Relaxed structures from a DFT study of an N vacancy near the interface of Si3N4 on the polar faces of Al0.25Ga0.75N

They can include metastable forms and reference structures, such as a clean host or a free molecule. Learned potentials proposed many of the starting structures, and made any amorphous part.

A periodic cell (Al20Ga55H21N145Si50, charge +3), relaxed in HSE06:
291
Lattice="11.4786 0 0 -0.4415 11.4701 0 -0.3003 -0.2072 23.7841" pbc="T T T"
H 7.243 10.339 0.016
N 10.257 1.202 0.386
N 5.84 5.074 0.643
N 0.129 6.639 0.561
N 6.978 1.986 0.74
N 3.272 5.742 0.702
N 3.804 2.709 0.791
N 9.159 4.331 0.805
N 2.185 8.897 0.832
N 10.588 9.67 0.81
N 4.322 11.099 0.772
N 1.673 0.404 0.937
N 0.781 3.54 0.868
N 8.313 7.368 0.864
N 5.267 8.064 0.979
N 7.488 10.439 0.989
Ga 8.713 2.564 1.252
Ga 7.832 5.528 1.277
Al 9.276 10.979 1.29
Ga 6.566 0.301 1.448
Al 0.42 1.644 1.368
Ga 5.702 3.208 1.362
Ga 10.849 4.831 1.405
Ga 1.842 7.075 1.362
Ga 10.138 7.86 1.35
Al 0.86 10.179 1.424
Ga 3.379 0.862 1.495
Ga 2.583 4.051 1.508
Ga 3.937 9.371 1.535
Ga 7.042 8.647 1.564
Al 4.847 6.358 1.667
N 9.248 10.939 3.206
N 0.373 1.751 3.264
N 8.781 2.483 3.268
N 5.663 3.332 3.318
N 10.984 4.847 3.317
N 7.773 5.566 3.282
N 1.801 7.083 3.308
N 10.118 7.834 3.283
N 0.881 10.066 3.319
N 6.534 0.212 3.373
N 3.502 0.969 3.401
N 2.596 4.095 3.393
N 3.915 9.341 3.439
N 4.795 6.346 3.471
N 6.963 8.624 3.456
Ga 1.691 0.441 3.946
Ga 10.099 1.241 3.949
Ga 7.004 2.017 3.949
Ga 9.175 4.296 3.89
Ga 10.556 9.648 3.93
Ga 3.927 2.765 4.007
Ga 0.795 3.522 3.974
Al 6.108 5.047 3.996
Al 3.038 5.83 4.034
Ga -0.017 6.597 3.979
Ga 8.329 7.32 3.965
Al 2.161 8.857 4.003
Ga 7.476 10.448 3.978
Al 5.238 8.123 4.069
Ga 4.363 11.161 4.068
N 1.704 0.461 5.897
N 10.107 1.231 5.892
N 6.985 1.967 5.906
N 3.9 2.762 5.93
N 0.789 3.545 5.913
N 9.251 4.311 5.861
N 6.112 5.045 5.866
N 2.999 5.847 5.9
N -0.009 6.57 5.92
N 8.344 7.361 5.897
N 5.205 8.143 5.923
N 2.174 8.847 5.893
N 10.544 9.657 5.872
N 7.434 10.466 5.92
N 4.376 11.138 5.998
Al 6.559 0.221 6.547
Ga 8.77 2.513 6.501
Al 10.983 4.808 6.502
Ga 7.887 5.562 6.498
Ga 4.792 6.329 6.543
Al 1.722 7.105 6.523
Ga 10.121 7.877 6.524
Ga 7 8.653 6.517
Al 3.9 9.375 6.546
Ga 9.222 10.923 6.55
Ga 3.46 0.972 6.58
Ga 0.39 1.739 6.563
Ga 5.675 3.264 6.554
Ga 2.569 4.046 6.555
Ga 0.837 10.146 6.556
N 6.543 0.224 8.443
N 8.764 2.512 8.445
N 10.997 4.8 8.401
N 7.835 5.565 8.43
N 1.73 7.107 8.396
N 3.926 9.341 8.428
N 3.431 1.011 8.533
N 0.425 1.708 8.525
N 5.635 3.293 8.5
N 2.616 4.013 8.497
N 4.835 6.327 8.487
N 10.113 7.917 8.463
N 6.959 8.636 8.454
N 0.853 10.198 8.522
N 9.219 10.92 8.496
Ga 9.206 4.32 9.019
Ga -0.038 6.61 9.026
Ga 8.326 7.37 9.02
Al 5.234 8.104 9.033
Ga 10.094 1.244 9.099
Ga 6.99 2.006 9.091
Al 3.904 2.765 9.115
Ga 0.842 3.523 9.127
Al 6.117 5.043 9.052
Ga 3.027 5.825 9.094
Ga 2.159 8.867 9.12
Ga 7.433 10.42 9.09
Ga 4.319 11.146 9.079
Al 1.724 0.462 9.17
Ga 10.565 9.696 9.187
N 9.201 4.328 10.945
N 6.135 5.016 10.944
N -0.012 6.653 10.949
N 8.355 7.399 10.931
N 5.223 8.104 10.921
N 10.075 1.303 11.043
N 3.909 2.775 11.014
N 2.973 5.854 11.038
N 4.271 11.062 11.023
N 1.695 0.464 11.096
N 7.041 1.99 11.065
N 0.821 3.506 11.124
N 2.183 8.815 11.086
N 7.43 10.428 11.055
N 10.564 9.761 11.211
Ga 10.974 4.877 11.508
Ga 4.791 6.292 11.536
Ga 6.468 0.183 11.607
Al 0.356 1.717 11.639
Al 8.792 2.588 11.553
Ga 5.679 3.246 11.612
Ga 7.867 5.637 11.567
Ga 10.112 7.909 11.613
Ga 6.994 8.613 11.563
Al 3.932 9.278 11.596
Ga 3.481 0.979 11.717
Al 1.674 7.078 11.672
Ga 9.137 11.035 11.729
Ga 2.605 4.07 11.758
Ga 0.947 10.129 11.85
H 0.232 1.514 13.223
H 3.724 1.15 13.307
N 8.948 2.955 13.358
N 10.805 5.206 13.445
N 5.021 6.138 13.437
N 6.09 0.064 13.457
N 8.079 5.789 13.489
N 10.012 7.814 13.518
N 6.992 8.312 13.463
N 2.946 4.308 13.646
N 1.404 7.149 13.558
N 4.067 8.702 13.563
N 9.003 0.019 13.808
N 5.578 3.184 13.752
H -0.012 4.528 13.84
N 1.601 9.833 13.815
H 6.548 3.457 13.946
Si 9.155 4.577 13.888
H 4.262 9.643 13.937
Si 8.405 7.428 13.999
Si 5.502 7.641 14.029
Si -0.198 6.83 14.124
Si 4.541 4.7 14.173
H 0.467 2.635 14.257
Si 2.393 8.345 14.3
H 9.304 10.993 14.344
Si 5.639 1.413 14.463
Si 8.844 1.737 14.532
Si 6.951 11.225 14.51
N 0.568 3.367 14.977
Si 2.166 3.921 15.092
Si 0.926 10.601 15.101
N 7.278 1.435 15.182
N 1.544 0.807 15.371
N 10.699 10.641 15.516
N 9.213 4.312 15.553
N 10.104 1.824 15.731
N 3.374 2.757 15.686
N 8.471 7.89 15.712
N 5.698 7.684 15.753
N 6.591 10.23 15.835
N 4.708 0.59 15.859
Si 10.619 3.439 15.948
N 4.65 4.914 15.915
N -0.368 6.763 15.907
N 2.801 8.024 16.011
Si -0.089 0.804 16.091
Si 3.028 1.198 16.131
H 9.059 5.107 16.154
N 1.889 5.214 16.279
Si 7.042 8.624 16.284
Si 9.82 7.599 16.722
Si 4.373 7.957 16.723
Si 4.516 3.424 16.755
N 1.312 10.046 16.763
Si 5.256 10.897 16.796
H 6.578 2.338 17.026
Si 3.386 5.434 17.031
Si 0.434 5.66 17.048
Si -0.343 10.207 17.132
Si 2.5 9.135 17.447
N 4.225 9.591 17.38
N 10.985 4.14 17.456
N 5.845 2.694 17.663
H 6.665 6.368 17.734
N -0.142 0.329 17.83
N 2.588 1.363 17.784
N 10.376 8.891 17.78
N 9.36 6.453 17.899
N 4.008 6.728 17.945
N 3.511 4.021 18.029
N 7.084 8.806 18.011
N 6.755 0.18 18.095
H 8.688 1.825 18.121
H 1.995 0.638 18.157
N 8.001 4.34 18.476
Si 7.856 6.047 18.544
Si 9.682 3.771 18.586
N 0.562 6.423 18.648
Si 7.333 10.389 18.74
N 9.406 2.089 18.796
Si 2.788 2.712 18.776
Si 6.553 3.724 18.995
Si 10.299 0.671 19.186
Si 5.768 1.186 19.185
Si 10.434 6.394 19.229
N 2.065 8.749 19.195
N 8.968 10.643 19.307
Si 10.132 9.277 19.453
Si 4.342 6.328 19.607
Si 6.578 8.119 19.566
N 4.075 2.153 19.829
N 5.375 4.824 19.836
N 10.138 4.782 19.898
Si 1.583 7.17 19.855
N 4.519 11.272 19.89
N 1.603 3.099 19.992
N 7.562 6.812 20.094
N 9.966 7.749 20.146
N 4.969 7.895 20.126
N 6.444 2.519 20.237
N 6.657 9.742 20.192
N 2.759 5.915 20.301
N 2.124 0.299 20.351
Si 1.702 10.009 20.428
N -0.038 9.88 20.455
Si 3.75 0.648 20.662
Si 4.945 3.38 20.691
Si 4.806 9.662 20.701
N 10.94 0.978 20.854
Si 1.09 1.578 20.853
H -0.393 10.713 20.927
Si 2.076 4.472 20.974
Si 8.761 7.389 21.288
H 0.252 8.251 21.401
Si 10.133 4.53 21.528
N 0.812 7.395 21.483
N 3.127 9.878 21.548
Si 7.29 10.072 21.778
N 8.376 0.262 22.009
N 3.727 3.822 22.047
N 0.669 4.781 22.086
N 9.742 6.083 22.148
N 8.247 8.726 22.154
N 4.098 0.977 22.308
Si 9.822 1.217 22.344
N 10.242 3.005 22.288
N 5.541 10.107 22.285
N 1.528 2.154 22.434
H 4.526 6.267 22.386
H 7.609 0.777 22.457
Si -0.047 6.368 22.596
Si 4.07 10.817 22.824
Si 3.198 2.256 22.924
Si 0.352 3.264 22.973
Si 4.227 5.129 23.268
H 7.968 7.388 23.65
H 1.97 8.716 23.597
H 10.243 9.447 23.573
H 4.988 7.866 23.744

A periodic cell (Al20Ga55H21N145Si50, charge +2, net moment 1 μB), relaxed in HSE06:
291
Lattice="11.4786 0 0 -0.4415 11.4701 0 -0.3003 -0.2072 23.7841" pbc="T T T"
H 7.278 10.319 0.036
N 10.217 1.165 0.48
N 0.09 6.576 0.495
N 9.162 4.375 0.638
N 5.899 5.09 0.739
N 3.324 5.693 0.7
N 6.99 1.979 0.761
N 3.814 2.663 0.834
N 0.785 3.515 0.835
N 2.172 8.86 0.815
N 10.578 9.642 0.812
N 4.313 11.068 0.8
N 8.301 7.362 0.88
N 1.655 0.374 0.954
N 5.257 8.049 0.992
N 7.482 10.423 1.017
Ga 8.745 2.475 1.242
Ga 7.765 5.557 1.306
Ga 1.841 7.013 1.268
Ga 10.147 7.822 1.315
Al 9.271 10.94 1.326
Ga 6.549 0.279 1.441
Al 0.423 1.64 1.358
Ga 5.693 3.192 1.368
Ga 10.947 4.842 1.384
Al 0.851 10.146 1.416
Ga 3.366 0.845 1.484
Ga 2.591 4.022 1.478
Ga 3.918 9.341 1.539
Ga 7.023 8.638 1.571
Al 4.829 6.346 1.676
N 8.797 2.498 3.234
N 9.244 10.919 3.233
N 0.376 1.739 3.264
N 5.665 3.313 3.331
N 10.967 4.827 3.286
N 7.798 5.532 3.273
N 1.796 7.055 3.261
N 10.12 7.813 3.266
N 0.876 10.041 3.317
N 6.536 0.2 3.375
N 3.497 0.947 3.404
N 2.593 4.078 3.382
N 3.911 9.32 3.445
N 4.797 6.333 3.485
N 6.961 8.604 3.467
Ga 1.69 0.419 3.933
Ga 10.108 1.23 3.939
Ga 7.005 2.007 3.936
Ga 9.187 4.284 3.916
Ga 10.556 9.624 3.928
Ga 3.919 2.746 3.997
Ga 0.803 3.505 3.961
Al 6.106 5.029 3.989
Al 3.032 5.813 4.015
Ga -0.01 6.586 3.954
Ga 8.339 7.309 3.956
Al 2.156 8.827 3.984
Ga 7.47 10.432 3.984
Al 5.233 8.107 4.073
Ga 4.358 11.146 4.062
N 1.7 0.449 5.891
N 10.103 1.225 5.883
N 6.992 1.957 5.896
N 3.898 2.752 5.925
N 0.785 3.538 5.902
N 9.254 4.301 5.866
N 6.117 5.036 5.86
N 2.995 5.836 5.888
N -0.01 6.555 5.901
N 8.344 7.347 5.89
N 5.203 8.133 5.927
N 2.17 8.831 5.881
N 10.541 9.642 5.87
N 7.431 10.455 5.924
N 4.375 11.128 5.996
Al 6.557 0.212 6.544
Ga 8.769 2.5 6.507
Ga 5.675 3.253 6.545
Ga 2.568 4.037 6.546
Al 10.988 4.8 6.502
Ga 7.885 5.554 6.5
Ga 4.788 6.318 6.534
Al 1.72 7.094 6.514
Ga 10.121 7.864 6.519
Ga 6.998 8.643 6.515
Al 3.895 9.365 6.54
Ga 0.836 10.133 6.547
Ga 9.221 10.914 6.545
Ga 3.457 0.961 6.573
Ga 0.388 1.73 6.555
N 6.542 0.222 8.441
N 8.762 2.508 8.445
N 10.995 4.796 8.398
N 7.833 5.559 8.427
N 1.725 7.103 8.388
N 3.921 9.338 8.422
N 3.428 1.005 8.525
N 0.421 1.704 8.517
N 5.635 3.287 8.492
N 2.613 4.008 8.489
N 4.832 6.321 8.48
N 10.11 7.911 8.457
N 6.957 8.633 8.45
N 0.849 10.192 8.512
N 9.217 10.918 8.491
Ga 9.205 4.317 9.023
Ga -0.04 6.607 9.026
Ga 8.321 7.365 9.017
Al 5.23 8.102 9.027
Ga 10.092 1.24 9.104
Ga 6.988 2.003 9.097
Al 3.903 2.759 9.11
Ga 0.84 3.518 9.127
Al 6.114 5.037 9.051
Ga 3.022 5.821 9.089
Ga 2.154 8.865 9.119
Ga 7.432 10.418 9.093
Ga 4.317 11.143 9.079
Al 1.72 0.457 9.163
Ga 10.563 9.695 9.186
N 9.198 4.33 10.944
N 6.132 5.015 10.94
N -0.018 6.655 10.945
N 8.345 7.397 10.923
N 5.218 8.108 10.911
N 10.072 1.306 11.045
N 3.909 2.774 11.005
N 2.966 5.857 11.029
N 4.273 11.064 11.02
N 1.687 0.461 11.079
N 7.042 1.995 11.067
N 0.818 3.506 11.12
N 2.178 8.821 11.081
N 7.429 10.432 11.056
N 10.559 9.765 11.204
Ga 10.97 4.879 11.516
Ga 4.787 6.297 11.53
Ga 6.466 0.187 11.618
Al 0.356 1.714 11.639
Al 8.794 2.594 11.566
Ga 5.674 3.245 11.619
Ga 7.862 5.637 11.575
Ga 10.099 7.913 11.604
Ga 6.989 8.615 11.562
Al 3.927 9.281 11.595
Ga 3.47 0.978 11.716
Al 1.669 7.085 11.672
Ga 9.135 11.039 11.747
Ga 2.605 4.069 11.756
Ga 0.94 10.134 11.861
H 0.248 1.495 13.22
H 3.655 1.13 13.294
N 8.965 2.968 13.368
N 10.8 5.226 13.441
N 5.016 6.157 13.422
N 6.105 0.088 13.467
N 8.074 5.794 13.493
N 1.388 7.178 13.546
N 9.986 7.838 13.501
N 6.984 8.322 13.458
N 2.953 4.309 13.63
N 4.053 8.723 13.552
N 5.591 3.197 13.748
N 9.024 0.028 13.814
N 1.575 9.859 13.826
H 6.56 3.481 13.933
H -0.011 4.559 13.852
Si 9.157 4.593 13.908
H 4.251 9.66 13.933
Si 8.39 7.437 14.009
Si 5.489 7.659 14.026
Si -0.22 6.862 14.107
Si 4.54 4.719 14.168
H 0.476 2.652 14.257
Si 2.376 8.371 14.305
H 9.326 11.008 14.359
Si 5.681 1.438 14.491
Si 6.97 11.239 14.522
Si 8.874 1.752 14.551
N 0.579 3.393 14.963
Si 2.185 3.931 15.091
Si 0.915 10.627 15.128
N 7.31 1.447 15.186
N 1.565 0.829 15.415
N 10.69 10.686 15.54
N 9.218 4.33 15.572
N 10.129 1.853 15.747
N 3.416 2.785 15.692
N 5.685 7.709 15.742
N 8.454 7.885 15.725
N 4.743 0.621 15.86
N 4.642 4.956 15.889
N -0.401 6.801 15.865
N 6.608 10.249 15.852
Si 10.636 3.468 15.965
N 2.794 8.062 16.004
Si -0.073 0.838 16.135
Si 3.068 1.229 16.149
H 9.06 5.112 16.191
N 1.908 5.256 16.236
Si 7.029 8.631 16.297
Si 9.803 7.607 16.745
Si 4.363 7.97 16.723
Si 4.586 3.473 16.757
N 1.275 10.04 16.774
Si 5.263 10.917 16.81
H 6.721 2.467 17
Si 3.388 5.44 17.02
Si 0.459 5.745 16.988
Si -0.374 10.228 17.159
N 11.068 4.185 17.43
N 4.221 9.616 17.365
Si 2.499 9.172 17.451
N 5.999 2.896 17.594
H 6.768 6.183 17.722
N 2.684 1.342 17.809
N 10.295 8.935 17.793
N -0.141 0.355 17.871
N 9.404 6.455 17.944
N 4.023 6.73 17.926
N 3.529 4.02 18.019
N 7.041 8.794 18.023
N 6.72 0.176 18.131
H 2.057 0.636 18.165
N 0.596 6.717 18.44
Si 7.927 6.033 18.634
Si 2.816 2.71 18.805
Si 9.979 3.872 18.782
Si 7.31 10.376 18.771
N 8.233 4.368 18.87
N 9.607 2.206 19.038
Si 6.665 3.73 19.038
Si 10.566 6.489 19.228
N 2.119 8.822 19.2
Si 10.338 0.676 19.257
Si 5.793 1.118 19.296
N 8.942 10.673 19.349
Si 10.089 9.286 19.488
H 8.775 2.235 19.63
Si 4.237 6.226 19.594
Si 6.503 8.095 19.575
N 5.397 4.79 19.848
Si 1.602 7.237 19.768
N 4.101 2.159 19.885
N 1.468 2.988 19.871
N 10.873 4.911 19.887
N 4.508 11.228 19.968
N 2.553 5.823 20.097
N 7.507 6.832 20.111
N 4.895 7.842 20.14
N 6.507 2.461 20.227
N 9.902 7.755 20.176
N 6.625 9.708 20.214
N 2.14 0.277 20.364
Si 1.108 4.609 20.418
N -0.041 9.861 20.449
Si 1.7 10.005 20.453
Si 3.748 0.655 20.699
Si 4.747 9.589 20.749
Si 5.025 3.369 20.762
Si 1.106 1.543 20.89
N 10.977 0.876 20.99
H -0.395 10.678 20.96
Si 8.699 7.339 21.316
H 0.144 8.167 21.337
N 0.7 7.312 21.378
N 3.089 9.792 21.61
Si 7.256 10.025 21.804
N 8.376 0.217 22.059
N 0.788 4.769 22.144
N 9.555 5.984 22.199
N 8.201 8.684 22.202
N 4.188 3.652 22.253
N 5.512 10.039 22.324
N 4.075 0.897 22.352
Si 9.842 1.175 22.4
N 1.604 2.172 22.421
N 10.187 2.949 22.4
H 4.599 6.224 22.4
H 7.609 0.742 22.494
Si -0.154 6.186 22.458
Si 9.065 4.315 22.641
Si 4.037 10.76 22.845
Si 3.294 2.28 22.921
Si 0.383 3.297 22.893
Si 4.333 5.058 23.259
H 1.97 8.713 23.581
H 10.226 9.428 23.574
H 7.95 7.401 23.666
H 4.975 7.85 23.757

A periodic cell (Al20Ga55H21N145Si50, charge +1), relaxed in HSE06:
291
Lattice="11.4786 0 0 -0.4415 11.4701 0 -0.3003 -0.2072 23.7841" pbc="T T T"
H 7.252 10.315 0.025
N 10.233 1.157 0.493
N 9.107 4.33 0.483
N 0.054 6.573 0.486
N 5.892 5.1 0.736
N 3.312 5.694 0.715
N 6.981 1.967 0.762
N 3.828 2.662 0.836
N 2.157 8.849 0.804
N 10.57 9.637 0.808
N 4.31 11.064 0.776
N 0.8 3.513 0.855
N 8.297 7.355 0.861
N 1.65 0.368 0.958
N 5.25 8.052 0.984
N 7.476 10.417 1.004
Ga 8.732 2.469 1.209
Ga 7.759 5.539 1.241
Ga 1.829 6.994 1.248
Ga 5.689 3.198 1.349
Ga 10.902 4.822 1.316
Ga 10.136 7.816 1.307
Al 9.264 10.932 1.319
Ga 6.535 0.268 1.427
Al 0.432 1.642 1.364
Al 0.845 10.138 1.407
Ga 3.37 0.848 1.455
Ga 2.606 4.021 1.48
Ga 3.907 9.342 1.513
Ga 7.016 8.63 1.554
Al 4.821 6.346 1.666
N 8.792 2.492 3.212
N 10.941 4.817 3.236
N 7.797 5.519 3.233
N 9.235 10.911 3.227
N 0.371 1.732 3.266
N 5.66 3.307 3.323
N 1.783 7.045 3.251
N 10.108 7.808 3.259
N 0.867 10.032 3.311
N 6.528 0.19 3.367
N 3.491 0.939 3.389
N 2.588 4.07 3.387
N 3.899 9.313 3.429
N 4.791 6.329 3.478
N 6.953 8.594 3.454
Ga 1.688 0.411 3.92
Ga 10.099 1.224 3.925
Ga 6.998 1.999 3.915
Ga 0.79 3.506 3.938
Ga 9.175 4.277 3.896
Ga -0.024 6.57 3.929
Ga 8.328 7.294 3.935
Ga 10.547 9.616 3.92
Ga 3.915 2.737 3.986
Al 6.104 5.024 3.966
Al 3.025 5.807 4.005
Al 2.146 8.815 3.971
Ga 7.461 10.422 3.972
Ga 4.348 11.137 4.048
Al 5.223 8.101 4.058
N 6.111 5.029 5.844
N 1.691 0.44 5.883
N 10.093 1.216 5.873
N 6.984 1.948 5.883
N 3.89 2.743 5.918
N 0.773 3.533 5.888
N 9.245 4.292 5.851
N 2.987 5.83 5.881
N -0.021 6.543 5.885
N 8.333 7.335 5.875
N 5.194 8.125 5.915
N 2.161 8.821 5.872
N 10.532 9.633 5.864
N 7.423 10.444 5.915
N 4.366 11.118 5.987
Al 6.548 0.203 6.532
Ga 0.38 1.724 6.543
Ga 8.76 2.491 6.496
Ga 5.668 3.246 6.532
Ga 2.558 4.029 6.535
Al 10.977 4.791 6.494
Ga 7.876 5.544 6.491
Ga 4.781 6.309 6.524
Al 1.709 7.083 6.505
Ga 10.111 7.852 6.506
Ga 6.988 8.632 6.505
Al 3.885 9.355 6.531
Ga 0.827 10.124 6.539
Ga 9.212 10.905 6.537
Ga 3.448 0.953 6.564
N 6.534 0.212 8.431
N 8.753 2.499 8.435
N 10.985 4.787 8.391
N 7.822 5.547 8.42
N 1.714 7.093 8.383
N 10.099 7.9 8.448
N 6.945 8.621 8.442
N 3.91 9.325 8.414
N 3.418 0.997 8.518
N 0.411 1.698 8.509
N 5.626 3.278 8.482
N 2.603 4 8.482
N 4.822 6.309 8.473
N 0.839 10.182 8.506
N 9.208 10.909 8.484
Ga 9.195 4.305 9.02
Ga -0.052 6.597 9.023
Ga 8.31 7.353 9.013
Al 5.218 8.088 9.027
Ga 10.082 1.232 9.101
Ga 6.979 1.995 9.09
Al 3.893 2.752 9.105
Ga 0.833 3.511 9.127
Al 6.102 5.027 9.051
Ga 3.013 5.812 9.092
Ga 2.143 8.856 9.118
Ga 7.423 10.405 9.086
Ga 4.307 11.131 9.068
Al 1.709 0.448 9.158
Ga 10.553 9.685 9.182
N 9.188 4.316 10.942
N 6.119 5.002 10.941
N -0.031 6.647 10.943
N 8.332 7.383 10.918
N 5.202 8.09 10.912
N 10.062 1.298 11.044
N 3.897 2.766 10.999
N 2.953 5.848 11.035
N 7.422 10.415 11.046
N 4.261 11.051 11.005
N 1.675 0.452 11.074
N 7.035 1.984 11.058
N 0.812 3.5 11.121
N 2.164 8.815 11.082
N 10.546 9.754 11.2
Ga 10.96 4.87 11.52
Ga 6.458 0.173 11.601
Al 0.348 1.708 11.639
Al 8.783 2.583 11.575
Ga 5.663 3.23 11.63
Ga 7.851 5.623 11.577
Ga 4.774 6.278 11.554
Ga 10.083 7.903 11.607
Ga 6.973 8.599 11.565
Al 3.916 9.27 11.6
Ga 3.462 0.966 11.705
Al 1.655 7.078 11.679
Ga 2.602 4.061 11.78
Ga 9.123 11.03 11.751
Ga 0.925 10.127 11.871
H 0.241 1.496 13.22
H 3.655 1.112 13.283
N 6.098 0.05 13.438
N 8.948 2.958 13.382
N 10.785 5.218 13.441
N 5.004 6.126 13.447
N 8.06 5.776 13.49
N 1.362 7.183 13.549
N 9.961 7.828 13.5
N 6.959 8.294 13.455
N 4.029 8.712 13.549
N 5.578 3.154 13.732
N 2.96 4.293 13.652
N 9.019 0.019 13.809
N 1.53 9.865 13.834
H 6.55 3.412 13.936
H -0.02 4.559 13.858
Si 9.145 4.583 13.921
H 4.238 9.643 13.941
Si 8.367 7.419 14.013
Si 5.462 7.639 14.041
Si -0.243 6.858 14.114
Si 4.558 4.675 14.21
H 0.477 2.662 14.269
Si 2.349 8.381 14.313
H 9.317 11 14.364
Si 5.63 1.379 14.476
Si 6.956 11.206 14.503
Si 8.844 1.739 14.564
N 0.572 3.407 14.97
Si 2.191 3.922 15.119
Si 0.876 10.633 15.146
N 7.276 1.408 15.165
N 1.527 0.833 15.441
N 9.222 4.345 15.589
N 10.648 10.702 15.559
N 3.388 2.768 15.712
N 8.428 7.846 15.726
N 4.679 0.515 15.785
N 10.095 1.871 15.781
N 5.648 7.689 15.751
N 6.59 10.204 15.813
N 4.712 4.871 15.94
N -0.425 6.786 15.871
Si 10.638 3.483 15.971
N 2.765 8.103 15.998
Si -0.102 0.848 16.163
Si 3.049 1.213 16.166
H 9.045 5.122 16.21
N 1.956 5.279 16.241
Si 7.005 8.6 16.302
Si 4.33 7.972 16.741
Si 4.572 3.383 16.836
Si 9.755 7.561 16.775
N 1.228 10.05 16.794
Si 5.269 10.9 16.803
H 6.473 2.108 16.98
Si 0.509 5.79 16.983
Si 3.449 5.42 17.056
Si -0.427 10.228 17.174
N -0.354 4.176 17.435
N 4.209 9.62 17.371
Si 2.481 9.196 17.453
N 5.734 2.42 17.609
H 6.757 5.934 17.748
N 2.671 1.363 17.83
N 10.244 8.927 17.796
N -0.221 0.374 17.898
N 3.987 6.761 17.942
N 3.519 4.03 18.044
N 9.338 6.4 17.973
N 7.046 8.77 18.018
N 6.816 0.149 18.078
H 2.109 0.631 18.232
H 8.871 2.121 18.417
N 0.55 6.792 18.411
Si 7.856 5.884 18.721
Si 2.837 2.732 18.84
Si 10.155 3.946 18.84
Si 7.33 10.361 18.754
Si 5.817 1.341 19.064
N 8.468 4.351 19.128
N 9.489 2.213 19.235
Si 10.54 6.505 19.214
N 2.101 8.859 19.194
Si 10.342 0.631 19.362
N 8.959 10.645 19.408
Si 10.106 9.281 19.504
Si 6.483 8.099 19.577
Si 4.193 6.331 19.678
Si 1.534 7.301 19.773
N 5.004 -0.123 19.853
N 4.154 2.285 19.895
N 1.484 3.025 19.901
N 11.011 4.962 19.914
N 5.231 5.102 20.098
N 2.476 5.908 20.103
N 7.481 6.833 20.126
N 4.86 7.973 20.112
N 9.898 7.758 20.183
N 6.658 9.722 20.201
N 6.548 2.48 20.333
N 2.213 0.339 20.362
Si 8.042 3.25 20.356
N 0.001 9.885 20.435
Si 1.755 10.07 20.441
Si 1.214 4.671 20.464
Si 3.854 0.759 20.658
Si 5.091 3.572 20.657
Si 4.792 9.712 20.67
Si 1.171 1.576 20.906
N 11.034 0.888 21.002
H -0.369 10.664 20.984
Si 8.678 7.33 21.302
N 0.666 7.36 21.422
H 0.122 8.22 21.413
N 3.138 9.851 21.572
Si 7.283 10.037 21.786
N 8.442 0.227 22.061
N 9.533 5.924 22.139
N 0.824 4.796 22.185
N 8.214 8.682 22.204
N 4.132 0.928 22.337
N 4.239 3.676 22.257
N 5.554 10.114 22.289
Si 9.911 1.155 22.431
N 1.667 2.188 22.44
N 10.304 2.913 22.408
Si 9.1 4.205 22.449
Si -0.179 6.184 22.447
H 7.669 0.738 22.505
H 4.552 6.307 22.46
Si 4.067 10.795 22.807
Si 3.375 2.318 22.901
Si 0.462 3.306 22.914
Si 4.331 5.078 23.23
H 7.954 7.417 23.649
H 1.949 8.7 23.569
H 10.208 9.415 23.571
H 4.963 7.833 23.748
